Relaxed structures from a DFT study of HCHO adsorbed on Co/Si-terminated CoSi(100)

They can include metastable forms and reference structures, such as a clean host or a free molecule. Learned potentials proposed many of the starting structures, and made any amorphous part.

A slab (CCo48H2OSi48), relaxed in rev-vdW-DF2 with the first 48 atoms held:
100
Lattice="12.4992 0 0 -3.1248 9.3744 0 0 0 22.5" pbc="T T F"
Co 0 2.219 6
Co 6.25 2.219 6
Co 3.125 5.344 6
Co 9.374 5.344 6
Co 0 8.469 6
Co 6.25 8.469 6
Si 0.983 0 6.055
Si 7.232 0 6.055
Si 4.107 3.125 6.055
Si 10.357 3.125 6.055
Si 0.983 6.25 6.055
Si 7.232 6.25 6.055
Si 4.687 0.58 6.874
Si 10.937 0.58 6.874
Co 2.468 1.562 6.929
Co 8.718 1.562 6.929
Si 1.562 3.704 6.874
Si 7.812 3.704 6.874
Co -0.657 4.687 6.929
Co 5.593 4.687 6.929
Si -1.562 6.829 6.874
Si 4.687 6.829 6.874
Co 2.468 7.812 6.929
Co 8.718 7.812 6.929
Co 4.687 2.468 8.21
Co 10.937 2.468 8.21
Co 1.562 5.593 8.21
Co 7.812 5.593 8.21
Co -1.562 8.718 8.21
Co 4.687 8.718 8.21
Si 0.58 1.562 8.264
Si 6.829 1.562 8.264
Si 3.704 4.687 8.264
Si 9.954 4.687 8.264
Si 0.58 7.812 8.264
Si 6.829 7.812 8.264
Co 5.344 0 9.139
Co 11.594 0 9.139
Si 3.125 0.983 9.084
Si 9.374 0.983 9.084
Co 2.219 3.125 9.139
Co 8.469 3.125 9.139
Si 0 4.107 9.084
Si 6.25 4.107 9.084
Co -0.906 6.25 9.139
Co 5.344 6.25 9.139
Si 3.125 7.232 9.084
Si 9.374 7.232 9.084
Co 0.015 2.223 10.428
Co 6.262 2.212 10.419
Co 3.135 5.336 10.419
Co 9.383 5.341 10.426
Co 0.021 8.48 10.426
Co 6.264 8.466 10.422
Si 0.99 0.017 10.497
Si 4.101 3.108 10.51
Si 10.357 3.126 10.494
Si 0.984 6.25 10.479
Si 7.232 6.247 10.495
Si 4.112 9.37 10.492
Si 4.71 0.571 11.294
Si 10.945 0.574 11.299
Co 8.736 1.535 11.309
Si 1.56 3.699 11.316
Si 7.817 3.692 11.3
Co 5.606 4.644 11.311
Co -0.653 4.681 11.301
Si -1.562 6.833 11.298
Si 4.701 6.809 11.295
Co 2.49 7.774 11.3
Co 8.731 7.79 11.305
Co 2.484 1.556 11.383
Co 4.725 2.456 12.634
Co 10.988 2.502 12.614
Co 1.6 5.625 12.59
Co 7.856 5.61 12.614
Co -1.514 8.743 12.595
Co 4.751 8.726 12.602
Si 6.866 1.544 12.843
Si 0.611 1.572 12.841
Si 3.721 4.644 12.82
Si 9.982 4.68 12.843
Si 0.61 7.809 12.832
Si 6.869 7.789 12.858
Co 8.469 3.071 13.401
Co -0.927 6.229 13.417
Co 5.341 6.177 13.394
Si 3.238 7.163 13.445
Co 2.275 9.291 13.369
Co 8.468 9.334 13.393
Si 9.482 0.947 13.467
Si 6.344 4.048 13.463
Si 0.036 4.136 13.473
Si 9.463 7.217 13.467
Si 3.296 0.857 13.578
Co 2.099 3.179 13.556
O 2.693 0.928 15.177
C 1.985 2.128 15.189
H 2.616 3.017 15.503
H 1.077 2.046 15.8

A slab (CCo48H2OSi48), relaxed in rev-vdW-DF2 with the first 48 atoms held:
100
Lattice="12.4992 0 0 -3.1248 9.3744 0 0 0 22.5" pbc="T T F"
Co 0 2.219 6
Co 6.25 2.219 6
Co 3.125 5.344 6
Co 9.374 5.344 6
Co 0 8.469 6
Co 6.25 8.469 6
Si 0.983 0 6.055
Si 7.232 0 6.055
Si 4.107 3.125 6.055
Si 10.357 3.125 6.055
Si 0.983 6.25 6.055
Si 7.232 6.25 6.055
Si 4.687 0.58 6.874
Si 10.937 0.58 6.874
Co 2.468 1.562 6.929
Co 8.718 1.562 6.929
Si 1.562 3.704 6.874
Si 7.812 3.704 6.874
Co -0.657 4.687 6.929
Co 5.593 4.687 6.929
Si -1.562 6.829 6.874
Si 4.687 6.829 6.874
Co 2.468 7.812 6.929
Co 8.718 7.812 6.929
Co 4.687 2.468 8.21
Co 10.937 2.468 8.21
Co 1.562 5.593 8.21
Co 7.812 5.593 8.21
Co -1.562 8.718 8.21
Co 4.687 8.718 8.21
Si 0.58 1.562 8.264
Si 6.829 1.562 8.264
Si 3.704 4.687 8.264
Si 9.954 4.687 8.264
Si 0.58 7.812 8.264
Si 6.829 7.812 8.264
Co 5.344 0 9.139
Co 11.594 0 9.139
Si 3.125 0.983 9.084
Si 9.374 0.983 9.084
Co 2.219 3.125 9.139
Co 8.469 3.125 9.139
Si 0 4.107 9.084
Si 6.25 4.107 9.084
Co -0.906 6.25 9.139
Co 5.344 6.25 9.139
Si 3.125 7.232 9.084
Si 9.374 7.232 9.084
Co 0.012 2.214 10.424
Co 6.266 2.233 10.437
Co 3.127 5.337 10.419
Co 9.392 5.339 10.417
Co 0.013 8.47 10.43
Co 6.262 8.462 10.425
Si 0.984 0 10.495
Si 7.234 0.002 10.49
Si 4.115 3.125 10.498
Si 10.361 3.121 10.492
Si 7.228 6.246 10.495
Si 0.979 6.254 10.49
Si 4.693 0.58 11.31
Si 10.947 0.562 11.302
Co 2.49 1.541 11.312
Co 8.741 1.524 11.313
Si 1.558 3.693 11.3
Si 7.845 3.684 11.293
Co -0.641 4.66 11.311
Si -1.559 6.818 11.305
Si 4.692 6.834 11.296
Co 2.48 7.797 11.306
Co 8.733 7.777 11.309
Co 5.603 4.686 11.385
Co 4.753 2.501 12.63
Co 10.986 2.481 12.607
Co 1.596 5.626 12.609
Co 7.854 5.578 12.589
Co -1.521 8.738 12.612
Co 4.725 8.726 12.609
Si 3.686 4.673 12.742
Si 9.986 4.671 12.849
Si 0.604 7.804 12.845
Si 6.852 7.779 12.846
Si 0.613 1.544 12.851
Si 6.873 1.527 12.859
Co 2.208 3.082 13.407
Co 8.495 3.055 13.398
Co -0.915 6.198 13.408
Co 2.206 9.33 13.425
Co 8.461 9.309 13.403
Si 9.482 0.922 13.472
Si 3.22 0.962 13.473
Si 6.411 3.992 13.533
Si 0.093 4.07 13.473
Co 5.323 6.207 13.496
Si 3.188 7.213 13.467
Si 9.46 7.184 13.471
O 5.598 4.827 14.937
C 5.945 6.101 15.356
H 7.017 6.281 15.501
H 5.269 6.472 16.133

A slab (CCo48H2OSi48), relaxed in rev-vdW-DF2 with the first 48 atoms held:
100
Lattice="12.4992 0 0 -3.1248 9.3744 0 0 0 22.5" pbc="T T F"
Co 0 2.219 6
Co 6.25 2.219 6
Co 3.125 5.344 6
Co 9.374 5.344 6
Co 0 8.469 6
Co 6.25 8.469 6
Si 0.983 0 6.055
Si 7.232 0 6.055
Si 4.107 3.125 6.055
Si 10.357 3.125 6.055
Si 0.983 6.25 6.055
Si 7.232 6.25 6.055
Si 4.687 0.58 6.874
Si 10.937 0.58 6.874
Co 2.468 1.562 6.929
Co 8.718 1.562 6.929
Si 1.562 3.704 6.874
Si 7.812 3.704 6.874
Co -0.657 4.687 6.929
Co 5.593 4.687 6.929
Si -1.562 6.829 6.874
Si 4.687 6.829 6.874
Co 2.468 7.812 6.929
Co 8.718 7.812 6.929
Co 4.687 2.468 8.21
Co 10.937 2.468 8.21
Co 1.562 5.593 8.21
Co 7.812 5.593 8.21
Co -1.562 8.718 8.21
Co 4.687 8.718 8.21
Si 0.58 1.562 8.264
Si 6.829 1.562 8.264
Si 3.704 4.687 8.264
Si 9.954 4.687 8.264
Si 0.58 7.812 8.264
Si 6.829 7.812 8.264
Co 5.344 0 9.139
Co 11.594 0 9.139
Si 3.125 0.983 9.084
Si 9.374 0.983 9.084
Co 2.219 3.125 9.139
Co 8.469 3.125 9.139
Si 0 4.107 9.084
Si 6.25 4.107 9.084
Co -0.906 6.25 9.139
Co 5.344 6.25 9.139
Si 3.125 7.232 9.084
Si 9.374 7.232 9.084
Co 0.015 2.223 10.436
Co 6.262 2.215 10.427
Co 3.139 5.338 10.419
Co 9.384 5.337 10.424
Co 0.01 8.458 10.429
Co 6.261 8.471 10.429
Si 7.233 0.003 10.494
Si 4.11 3.124 10.493
Si 10.366 3.122 10.497
Si 0.981 6.247 10.488
Si 7.229 6.253 10.489
Si -2.14 9.369 10.489
Si 4.695 0.567 11.301
Si 10.943 0.582 11.312
Co 2.49 1.526 11.308
Co 8.741 1.541 11.314
Si 1.585 3.691 11.29
Si 7.81 3.695 11.301
Co 5.612 4.663 11.313
Si -1.556 6.817 11.312
Si 4.689 6.821 11.3
Co 2.481 7.784 11.309
Co 8.729 7.797 11.297
Co -0.638 4.674 11.364
Co 4.734 2.484 12.607
Co 10.995 2.505 12.64
Co 1.585 5.602 12.593
Co 7.854 5.632 12.614
Co -1.527 8.723 12.616
Co 4.725 8.742 12.611
Si 9.952 4.668 12.743
Si 6.859 1.546 12.845
Si 3.726 4.679 12.848
Si 0.594 7.791 12.82
Si 6.848 7.812 12.84
Si 0.625 1.522 12.853
Co 2.235 3.064 13.384
Co 8.456 3.084 13.409
Co 5.334 6.202 13.4
Si 9.421 7.213 13.45
Co 2.204 9.315 13.409
Co 8.456 9.33 13.428
Si 3.221 0.937 13.47
Si 9.466 0.959 13.48
Si 0.14 3.961 13.529
Si 6.346 4.075 13.476
Si 3.214 7.185 13.464
Co -0.955 6.192 13.55
O -0.261 4.972 14.991
C -1.42 5.612 15.374
H 10.197 4.97 15.503
H -1.234 6.352 16.162

A slab (CCo48H2OSi48), relaxed in rev-vdW-DF2 with the first 48 atoms held:
100
Lattice="12.4992 0 0 -3.1248 9.3744 0 0 0 22.5" pbc="T T F"
Co 0 2.219 6
Co 6.25 2.219 6
Co 3.125 5.344 6
Co 9.374 5.344 6
Co 0 8.469 6
Co 6.25 8.469 6
Si 0.983 0 6.055
Si 7.232 0 6.055
Si 4.107 3.125 6.055
Si 10.357 3.125 6.055
Si 0.983 6.25 6.055
Si 7.232 6.25 6.055
Si 4.687 0.58 6.874
Si 10.937 0.58 6.874
Co 2.468 1.562 6.929
Co 8.718 1.562 6.929
Si 1.562 3.704 6.874
Si 7.812 3.704 6.874
Co -0.657 4.687 6.929
Co 5.593 4.687 6.929
Si -1.562 6.829 6.874
Si 4.687 6.829 6.874
Co 2.468 7.812 6.929
Co 8.718 7.812 6.929
Co 4.687 2.468 8.21
Co 10.937 2.468 8.21
Co 1.562 5.593 8.21
Co 7.812 5.593 8.21
Co -1.562 8.718 8.21
Co 4.687 8.718 8.21
Si 0.58 1.562 8.264
Si 6.829 1.562 8.264
Si 3.704 4.687 8.264
Si 9.954 4.687 8.264
Si 0.58 7.812 8.264
Si 6.829 7.812 8.264
Co 5.344 0 9.139
Co 11.594 0 9.139
Si 3.125 0.983 9.084
Si 9.374 0.983 9.084
Co 2.219 3.125 9.139
Co 8.469 3.125 9.139
Si 0 4.107 9.084
Si 6.25 4.107 9.084
Co -0.906 6.25 9.139
Co 5.344 6.25 9.139
Si 3.125 7.232 9.084
Si 9.374 7.232 9.084
Co 0.014 2.231 10.431
Co 6.261 2.215 10.427
Co 3.143 5.34 10.421
Co 9.385 5.338 10.428
Co 0.012 8.46 10.423
Co 6.259 8.468 10.428
Si 7.232 0 10.494
Si 4.111 3.121 10.494
Si 10.361 3.128 10.497
Si 7.23 6.247 10.492
Si 0.986 6.251 10.485
Si -2.141 9.372 10.488
Si 4.691 0.564 11.303
Si 10.94 0.579 11.305
Co 2.484 1.527 11.31
Co 8.735 1.54 11.314
Si 1.588 3.695 11.291
Si 7.816 3.694 11.304
Co 5.615 4.66 11.315
Si -1.555 6.816 11.316
Si 4.694 6.819 11.305
Co 2.486 7.781 11.308
Co 8.723 7.795 11.293
Co -0.649 4.698 11.355
Co 4.729 2.482 12.611
Co 10.984 2.494 12.622
Co 1.619 5.609 12.594
Co 7.866 5.625 12.621
Co -1.525 8.698 12.603
Co 4.725 8.74 12.613
Si 0.622 1.524 12.846
Si 6.853 1.541 12.846
Si 3.739 4.67 12.85
Si 9.971 4.662 12.803
Si 0.6 7.768 12.825
Si 6.848 7.809 12.839
Co 2.223 3.068 13.393
Co 8.456 3.079 13.412
Si 0.125 4.028 13.438
Co 5.34 6.199 13.409
Si 9.405 7.231 13.448
Co 2.197 9.311 13.407
Co 8.454 9.336 13.418
Si 3.212 0.928 13.473
Si 9.464 0.953 13.479
Si 6.346 4.071 13.477
Si 3.218 7.189 13.473
Co -0.924 6.151 13.595
O -0.976 6.668 15.426
C -0.776 5.382 15.529
H 10.872 4.724 15.784
H 0.219 5.04 15.871

A slab (CCo48H2OSi48), relaxed in rev-vdW-DF2 with the first 48 atoms held:
100
Lattice="12.4992 0 0 -3.1248 9.3744 0 0 0 22.5" pbc="T T F"
Co 0 2.219 6
Co 6.25 2.219 6
Co 3.125 5.344 6
Co 9.374 5.344 6
Co 0 8.469 6
Co 6.25 8.469 6
Si 0.983 0 6.055
Si 7.232 0 6.055
Si 4.107 3.125 6.055
Si 10.357 3.125 6.055
Si 0.983 6.25 6.055
Si 7.232 6.25 6.055
Si 4.687 0.58 6.874
Si 10.937 0.58 6.874
Co 2.468 1.562 6.929
Co 8.718 1.562 6.929
Si 1.562 3.704 6.874
Si 7.812 3.704 6.874
Co -0.657 4.687 6.929
Co 5.593 4.687 6.929
Si -1.562 6.829 6.874
Si 4.687 6.829 6.874
Co 2.468 7.812 6.929
Co 8.718 7.812 6.929
Co 4.687 2.468 8.21
Co 10.937 2.468 8.21
Co 1.562 5.593 8.21
Co 7.812 5.593 8.21
Co -1.562 8.718 8.21
Co 4.687 8.718 8.21
Si 0.58 1.562 8.264
Si 6.829 1.562 8.264
Si 3.704 4.687 8.264
Si 9.954 4.687 8.264
Si 0.58 7.812 8.264
Si 6.829 7.812 8.264
Co 5.344 0 9.139
Co 11.594 0 9.139
Si 3.125 0.983 9.084
Si 9.374 0.983 9.084
Co 2.219 3.125 9.139
Co 8.469 3.125 9.139
Si 0 4.107 9.084
Si 6.25 4.107 9.084
Co -0.906 6.25 9.139
Co 5.344 6.25 9.139
Si 3.125 7.232 9.084
Si 9.374 7.232 9.084
Co 0.021 2.227 10.435
Co 6.265 2.215 10.423
Co 3.116 5.342 10.441
Co 9.383 5.336 10.426
Co 0.009 8.453 10.425
Co 6.259 8.471 10.422
Si 7.233 0.003 10.49
Si 4.109 3.122 10.493
Si 10.364 3.128 10.491
Si 0.974 6.231 10.53
Si 7.23 6.253 10.485
Si -2.142 9.372 10.48
Si 4.699 0.57 11.29
Si 10.942 0.576 11.305
Co 2.493 1.522 11.289
Co 8.739 1.544 11.309
Si 1.587 3.719 11.298
Si 7.813 3.695 11.301
Co 5.608 4.663 11.301
Si -1.573 6.819 11.301
Si 4.691 6.822 11.301
Co 2.485 7.771 11.326
Co 8.724 7.795 11.299
Co -0.621 4.668 11.367
Co 4.748 2.481 12.606
Co 10.97 2.492 12.615
Co 7.844 5.625 12.598
Co -1.532 8.741 12.601
Co 4.742 8.751 12.602
Si 0.627 1.514 12.844
Si 6.869 1.548 12.843
Si 3.764 4.665 12.83
Si 9.945 4.692 12.773
Co 1.604 5.618 12.802
Si 0.583 7.842 12.77
Si 6.861 7.808 12.843
Co 2.245 3.053 13.352
Co 8.459 3.084 13.41
Co 5.345 6.206 13.401
Co 2.211 9.325 13.398
Co 8.45 9.338 13.42
Si 3.229 0.942 13.463
Si 9.461 0.956 13.476
Si 0.088 3.885 13.463
Si 6.344 4.08 13.476
Co -0.998 6.281 13.45
Si 3.255 7.22 13.481
Si 9.424 7.224 13.485
O -0.175 4.942 14.836
C 1.155 5.578 14.805
H 1.054 6.555 15.301
H 1.869 4.954 15.368
